Relaxed surfaces of LiGdSn (P63mc)

Miller indices refer to the conventional cell with roughly a = 9.5 Å, c = 7.5 Å. A slab's termination, or an adsorbate's site, needn't be the most stable one. Unless it was free, the lattice is the bulk crystal's, which may come from another functional.

A (20-21) slab (24 Gd, 24 Li and 24 Sn atoms, net moment 0.7 μB), relaxed in r2SCAN with the first 32 atoms held:
72
Lattice="9.4204 0 0 -4.7152 16.9599 0 0 0 25.9557" pbc="T T F"
Gd 2.515 2.457 11.044
Gd 6.91 2.455 11.052
Li 4.709 5.147 11.081
Gd 0.003 10.855 11.115
Li 2.361 8.301 11.265
Li 7.066 8.318 11.274
Gd 4.703 10.8 11.294
Li 0 16.799 11.271
Li 0.006 0.579 11.679
Sn 4.716 7.838 12.561
Sn 0.006 8.043 12.675
Sn -2.353 16.53 12.677
Sn 2.36 16.524 12.674
Gd 4.718 14.238 12.756
Gd -0.003 14.117 12.899
Gd 2.201 5.621 13.006
Gd 7.226 5.627 13
Sn -0.001 3.274 13.153
Sn 4.709 3.48 13.265
Sn -2.36 11.96 13.266
Sn 2.353 11.965 13.27
Li 2.355 2.43 14.24
Li 7.069 2.446 14.25
Li 0 10.924 14.252
Gd 2.515 8.976 14.619
Gd 6.91 8.974 14.628
Gd 4.719 0.415 14.69
Li 4.709 11.666 14.656
Li 4.715 6.358 14.846
Li -2.354 14.837 14.849
Li 2.361 14.82 14.841
Gd -0.003 0.359 14.869
Li 2.105 2.217 7.827
Li 7.342 2.316 7.86
Gd 4.69 4.317 8.074
Li 4.717 11.386 8.11
Li -0.004 11.547 8.077
Sn 4.724 1.38 8.898
Sn -2.332 9.947 9.111
Sn 2.332 9.954 9.115
Sn 0.003 1.294 9.175
Gd 4.708 7.822 9.229
Gd -0.004 7.666 9.313
Gd 2.469 15.984 9.449
Gd -2.473 15.98 9.465
Sn 2.392 5.532 9.642
Sn 7.018 5.512 9.606
Sn 4.705 13.83 9.675
Sn -0.005 14.002 9.777
Li 0.002 4.156 9.897
Li -2.356 12.676 10.227
Li 2.346 12.684 10.233
Li 0.007 7.263 15.654
Gd 0.008 3.902 16.234
Sn 4.716 14.243 16.168
Sn 2.4 6.024 16.295
Sn 7.037 6.017 16.279
Gd 4.718 3.711 16.41
Gd -2.243 12.095 16.513
Gd 2.26 12.091 16.521
Sn 0 14.599 16.578
Sn 0.003 10.014 16.683
Sn 2.324 1.559 16.846
Sn 7.106 1.561 16.864
Sn 4.709 9.924 16.914
Li -1.995 8.669 17.769
Li 2.008 8.671 17.763
Li 4.713 0.645 17.884
Gd 4.72 7.061 17.884
Gd -2.654 15.674 17.922
Gd 2.631 15.651 17.898
Li 0.015 1.263 18.406

A (11-22) slab (32 Gd, 32 Li and 32 Sn atoms, net moment 0.2 μB), relaxed in r2SCAN with the first 42 atoms held:
96
Lattice="11.9972 0 0 0 16.3196 0 0 0 25.947" pbc="T T F"
Sn 10.16 2.715 10.778
Sn 4.161 5.445 10.778
Gd 1.371 12.153 10.777
Gd 7.369 12.326 10.777
Gd 1.112 3.994 10.981
Gd 7.111 4.166 10.981
Sn 10.31 10.876 10.968
Sn 4.311 13.603 10.968
Li 4.561 10.883 11.285
Li 10.56 13.597 11.285
Li 8.191 1.359 12.08
Li 2.192 6.801 12.08
Li 8.188 9.519 12.082
Li 2.189 14.961 12.082
Gd 5.37 0.004 12.308
Gd 11.393 0.182 12.34
Gd 5.394 7.977 12.34
Gd 11.368 8.156 12.308
Sn 2.459 1.366 12.422
Sn 8.457 6.794 12.422
Sn 2.46 9.526 12.421
Sn 8.459 14.954 12.421
Li 0.332 10.885 13.525
Li 6.33 13.594 13.525
Gd 9.673 3.994 13.694
Gd 3.675 4.166 13.694
Sn 6.465 10.875 13.696
Sn 0.466 13.605 13.696
Sn 6.615 2.716 13.885
Sn 0.616 5.444 13.885
Gd 9.415 12.153 13.898
Gd 3.416 12.326 13.898
Li 0.867 2.723 14.203
Li 6.865 5.437 14.203
Li 4.493 1.359 15
Li 10.492 6.801 15
Li 4.496 9.519 14.998
Li 10.495 14.961 14.998
Gd 1.675 8.164 15.226
Gd 7.674 16.316 15.226
Gd 7.698 8.342 15.257
Gd 1.7 16.137 15.257
Li 7.919 10.711 7.86
Sn 1.841 11.058 7.865
Sn 7.84 13.422 7.865
Li 1.92 13.768 7.86
Gd 5.06 3.751 8.05
Gd 11.059 4.409 8.05
Sn 2.023 2.885 8.084
Sn 8.021 5.274 8.084
Gd 4.827 11.943 8.213
Gd 10.825 12.536 8.213
Li 8.288 2.615 8.419
Li 2.289 5.545 8.419
Li 11.889 1.36 9.019
Li 5.89 6.8 9.019
Li 11.882 9.527 9.065
Li 5.883 14.952 9.065
Gd 2.947 0.258 9.483
Gd 8.945 7.902 9.483
Gd 2.95 8.574 9.468
Gd 8.949 15.906 9.468
Sn 6.154 1.314 9.558
Sn 0.155 6.846 9.558
Sn 6.141 9.47 9.561
Sn 0.142 15.009 9.561
Li 4.122 2.743 10.799
Li 10.121 5.417 10.799
Sn 10.782 1.391 15.421
Sn 4.784 6.768 15.421
Sn 10.76 9.598 15.474
Sn 4.762 14.881 15.474
Sn 2.789 2.774 16.551
Sn 8.788 5.386 16.551
Gd 6.039 11.916 16.608
Gd 0.041 12.563 16.608
Gd 5.921 3.727 16.746
Gd 11.919 4.433 16.746
Sn 2.844 10.933 16.669
Sn 8.843 13.546 16.669
Li 8.94 2.701 16.937
Li 2.942 5.459 16.937
Li 9.096 10.918 17.309
Li 3.097 13.561 17.309
Li 0.744 1.467 17.796
Li 6.742 6.693 17.796
Li 0.758 9.659 17.947
Li 6.757 14.82 17.947
Gd 3.973 0.356 18.056
Gd 9.971 7.804 18.056
Gd 3.995 8.475 18.06
Gd 9.994 16.004 18.06
Sn 7.012 1.169 18.159
Sn 1.013 6.991 18.159
Sn 7.018 9.342 18.186
Sn 1.019 15.137 18.186

A (11-20) slab (24 Gd, 24 Li and 24 Sn atoms, net moment 0.2 μB), relaxed in r2SCAN with the first 24 atoms held:
72
Lattice="7.4352 0 0 0 16.3196 0 0 0 27.3139" pbc="T T F"
Gd 4.984 3.994 12.398
Gd 1.266 12.326 12.398
Li 2.798 1.359 12.561
Sn 6.949 1.366 12.561
Sn 3.232 6.794 12.563
Li 6.516 6.801 12.564
Li 2.798 9.519 12.564
Sn 6.949 9.526 12.563
Sn 3.232 14.954 12.561
Li 6.516 14.961 12.561
Gd 1.266 4.166 12.727
Gd 4.984 12.153 12.727
Gd 1.229 0.004 14.916
Sn 3.238 2.716 14.916
Li 6.497 2.725 14.916
Li 3.643 5.437 14.916
Sn 6.714 5.445 14.916
Gd 1.269 7.977 14.916
Gd 4.986 8.342 14.916
Sn 2.997 10.875 14.916
Li 7.36 10.883 14.916
Li 2.78 13.594 14.916
Sn 6.956 13.603 14.916
Gd 4.947 16.316 14.916
Li 5.374 7.847 6.721
Li 1.656 8.473 6.721
Li 2.428 1.005 7.399
Li 6.145 15.315 7.399
Sn 3.231 6.559 7.824
Sn 6.948 9.761 7.824
Sn 6.984 1.607 7.874
Sn 3.266 14.713 7.874
Gd 1.216 4.218 7.963
Gd 4.934 12.102 7.963
Gd 5.015 4.054 8.304
Gd 1.297 12.266 8.304
Gd 4.979 8.091 10.044
Gd 1.262 8.229 10.044
Gd 4.98 0.202 10.096
Sn 2.943 2.66 10.139
Sn 6.661 13.66 10.139
Gd 1.262 16.118 10.096
Sn 6.993 5.497 10.248
Sn 3.275 10.822 10.248
Li 7.367 2.742 10.318
Li 2.754 5.436 10.286
Li 6.472 10.884 10.286
Li 3.65 13.577 10.318
Li 2.907 1.334 17.176
Gd 1.264 4.147 17.167
Li 6.614 6.828 17.172
Li 2.896 9.492 17.172
Gd 4.982 12.173 17.167
Li 6.624 14.985 17.176
Sn 6.945 1.437 17.31
Sn 3.184 6.727 17.317
Sn 6.902 9.593 17.317
Sn 3.228 14.883 17.31
Gd 4.978 4.02 17.626
Gd 1.26 12.299 17.626
Gd 4.986 0.154 19.36
Gd 5.005 8.092 19.384
Gd 1.287 8.228 19.384
Gd 1.268 16.166 19.36
Sn 2.959 2.476 19.625
Sn 7.009 5.67 19.59
Sn 3.291 10.649 19.59
Sn 6.676 13.844 19.625
Li 0.116 3.013 19.997
Li 2.456 5.127 20.015
Li 6.174 11.193 20.015
Li 3.833 13.306 19.997
